Relaxed surfaces of Ag2BiIO6 (P-1)

Miller indices refer to the conventional cell with roughly a = 5.4 Å, b = 6.4 Å, c = 9.0 Å, alpha = 89.4°, beta = 75.9°, gamma = 67.4°. A slab's termination, or an adsorbate's site, needn't be the most stable one. Unless it was free, the lattice is the bulk crystal's, which may come from another functional.

A (01-1) slab (12 Ag, 6 Bi, 6 I and 36 O atoms), relaxed in r2SCAN+rVV10:
60
Lattice="5.3662 0 0 0.7388 10.0841 0 0 0 29.4235" pbc="T T F"
Ag 0.587 6.2 7.678
O 2.414 7.271 7.779
Ag 0.799 8.958 8.069
O 0.437 3.018 8.255
O 4.193 5.564 8.568
Bi 2.926 3.576 8.782
O 1.311 0.58 8.893
O 4 1.129 8.921
O 4.318 8.392 9.212
I 3.166 6.883 9.459
I 0.177 1.897 9.688
O 1.979 5.369 9.739
O 2.015 8.11 10.348
O 1.779 2.612 10.477
O 4.396 3.239 10.463
Bi 3.456 10.023 10.457
O 4.033 6.517 11.066
O 5.354 0.795 11.191
Ag 0.646 4.947 11.403
Ag 5.813 7.769 11.966
Ag 3.085 3.263 12.446
Ag 2.79 6.141 12.879
O 2.753 0.133 13.208
O 4.773 4.715 13.179
O 1.266 2.866 13.665
Bi 5.419 0.908 13.774
O 4.419 7.764 13.927
O 1.733 8.373 13.961
O 1.53 5.532 14.616
I 5.622 4.083 14.712
I 3.308 9.125 14.712
O 4.347 2.634 14.808
O 1.458 0.402 15.497
O 4.883 9.877 15.462
Bi 5.824 7.258 15.649
O 4.611 5.3 15.758
O 1.104 3.451 16.245
O 3.124 8.033 16.215
Ag 3.087 2.025 16.545
Ag 2.792 4.903 16.977
Ag 0.064 0.397 17.458
Ag 5.231 3.219 18.021
O 5.889 7.371 18.232
O 1.844 1.649 18.357
O 4.098 5.554 18.947
O 1.481 4.927 18.961
Bi 3.16 8.227 18.967
O 3.862 0.056 19.075
O 3.898 2.797 19.685
I 5.7 6.269 19.735
I 2.711 1.283 19.964
O 2.298 9.858 20.212
O 1.877 7.037 20.502
O 4.566 7.586 20.531
Bi 2.951 4.59 20.642
O 1.684 2.602 20.855
O 5.44 5.148 21.169
Ag 5.817 9.292 21.355
O 3.463 0.895 21.645
Ag 5.29 1.966 21.746

A (11-1) slab (12 Ag, 6 Bi, 6 I and 36 O atoms), relaxed in r2SCAN+rVV10:
60
Lattice="6.6056 0 0 2.5317 10.8024 0 0 0 25.8471" pbc="T T F"
O 5.892 8.128 7.222
O 3.114 2.549 7.523
Bi 4.745 5.889 7.515
O 5.595 3.608 7.732
Ag 1.06 3.008 7.817
O 3.806 7.57 8.662
Ag 0.345 0.329 8.841
I 4.252 2.925 8.932
O 3.545 4.759 8.933
O 4.915 10.166 8.895
O 4.915 1.139 9.02
I 5.544 8.36 8.989
O 6.086 6.409 9.134
Ag 1.507 5.494 9.339
O 7.184 9.004 9.574
O 2.937 2.326 10.206
O 5.31 3.422 10.388
Ag 0.839 2.882 10.597
Bi 3.519 0.197 10.677
O 5.01 8.359 10.83
O 1.189 0.319 11.14
Bi 2.665 8.405 11.141
Ag 5.254 5.753 11.478
O 7.33 5.095 11.583
O 3.124 6.241 11.571
O 8.041 10.573 12.319
Ag 4.565 3.18 12.614
O 7.786 7.48 12.697
O 6.705 2.177 12.841
I 0.588 0.31 12.924
I 1.854 5.711 12.924
O 3.608 9.246 13.006
O 2.527 3.943 13.15
Ag 5.748 8.242 13.233
O 2.272 0.849 13.528
O 7.188 5.181 14.276
O 2.983 6.328 14.264
Ag 5.059 5.669 14.369
O 6.593 0.301 14.708
Bi 1.042 3.018 14.706
O 5.303 3.063 15.017
Bi 4.262 0.423 15.17
Ag 2.868 8.541 15.25
O 5.003 8.001 15.459
O 7.376 9.097 15.642
O 3.128 2.419 16.274
Ag 2.2 5.929 16.508
O 4.226 5.013 16.713
O 5.397 10.283 16.827
I 4.769 3.062 16.858
O 6.768 6.663 16.914
I 6.061 8.497 16.915
Ag 0.83 0.291 17.006
O 5.397 1.257 16.952
O 6.507 3.852 17.185
Ag 2.647 8.414 18.03
O 4.718 7.814 18.115
Bi 5.568 5.533 18.332
O 7.198 8.874 18.324
O 4.421 3.294 18.625

A (100) slab (12 Ag, 6 Bi, 6 I and 36 O atoms), relaxed in r2SCAN+rVV10:
60
Lattice="6.4063 0 0 0.0804 9.0014 0 0 0 29.3206" pbc="T T F"
O 5.279 6.634 8.058
O 2.856 2.105 8.153
Ag 3.491 7.739 8.167
Ag 5.682 0.203 8.667
Bi 2.927 4.338 8.704
O 5.142 4.136 9.001
O 1.833 8.67 9.091
O 0.516 1.998 9.412
O 1.039 5.725 9.378
I 5.602 5.813 9.706
I 2.233 1.419 9.764
O 3.946 0.807 10.177
O 3.763 5.938 10.234
O 2.633 3.191 10.512
O 5.934 7.55 10.51
Ag 5.57 2.576 11.077
Bi 1.617 7.469 11.146
O 6.005 5.073 11.418
O 1.662 0.686 11.48
Ag 4.797 8.988 12.14
Ag 1.566 3.98 12.351
O 4.527 3.307 12.941
O 0.272 7.768 13.031
Ag 0.663 1.397 13.296
Bi 4.781 5.503 13.349
O 2.645 6.963 13.943
O 3.818 0.788 14.034
O 0.476 5.308 14.022
O 2.291 2.958 14.344
I 4.09 2.57 14.66
I 0.927 7.071 14.66
O 5.889 2.182 14.977
O 4.362 4.351 15.287
O 1.378 8.833 15.299
O 5.616 7.179 15.377
Ag 1.111 3.742 16.025
Bi 3.479 8.639 15.972
O 1.582 6.373 16.29
O 3.654 1.832 16.38
Ag 0.208 1.16 16.969
Ag 3.464 5.153 17.18
O 0.112 4.454 17.841
O 2.175 0.066 17.902
Ag 2.61 2.564 18.243
Bi 0.237 6.672 18.174
O 5.548 1.949 18.808
O 2.327 6.591 18.811
O 4.234 4.332 19.143
O 4.497 8.203 19.087
I 5.947 3.721 19.557
I 2.659 8.329 19.615
O 1.258 3.142 19.908
O 0.815 8.416 19.942
O 6.428 5.471 20.23
O 3.038 1.004 20.319
Bi 5.253 0.801 20.616
Ag 2.499 4.937 20.653
O 5.324 3.035 21.168
Ag 4.77 6.402 21.154
O 2.982 7.507 21.263

A (111) slab (12 Ag, 6 Bi, 6 I and 36 O atoms), relaxed in r2SCAN+rVV10:
60
Lattice="6.6056 0 0 0.6781 9.2686 0 0 0 28.0768" pbc="T T F"
Ag 5.43 5.214 7.855
O 5.271 0.365 7.963
O 3.239 4.76 8.097
O 1.083 6.217 8.226
Bi 1.57 2.74 8.428
O 5.746 2.978 8.415
Ag 6.146 7.543 9.019
O 3.582 7.381 9.056
O 3.301 1.696 9.34
I 5.225 1.465 9.382
I 2.479 5.831 9.421
O 0.546 1.278 9.776
O 1.415 4.221 9.958
Ag 5.887 4.805 10.517
O 5.552 9.24 10.568
O 3.702 5.282 10.713
Bi 3.196 8.786 10.725
O 1.685 6.996 10.755
O 5.141 2.519 11.014
Ag 2.931 3.176 11.734
Ag 6.4 7.176 11.979
O 4.211 7.788 12.515
Bi 5.922 1.332 12.709
O 0.848 3.14 12.686
O 5.584 5.019 12.815
O 3.619 1.145 12.999
Ag 3.505 5.476 13.259
O 2.036 9.036 13.414
O 1.377 5.743 13.712
I 6.761 4.266 14.038
I 3.798 8.901 14.038
O 5.54 2.789 14.364
O 5.559 8.766 14.663
Ag 3.412 3.057 14.818
O 3.298 7.388 15.078
O 1.333 3.514 15.261
O 6.069 5.392 15.39
Bi 0.995 7.201 15.368
O 2.706 0.745 15.562
Ag 0.517 1.356 16.098
Ag 3.986 5.357 16.342
O 1.776 6.013 17.063
O 5.232 1.536 17.321
O 3.215 3.251 17.364
Bi 4.399 9.015 17.352
O 2.043 8.562 17.508
Ag 1.03 3.728 17.56
O 5.502 4.312 18.119
O 6.371 7.255 18.301
I 4.438 2.701 18.656
O 3.616 6.837 18.737
I 1.692 7.068 18.695
O 3.335 1.151 19.02
Ag 0.771 0.99 19.058
Bi 5.347 5.793 19.649
O 1.171 5.555 19.662
O 5.834 2.316 19.851
O 3.678 3.773 19.979
O 1.646 8.168 20.114
Ag 1.487 3.319 20.222
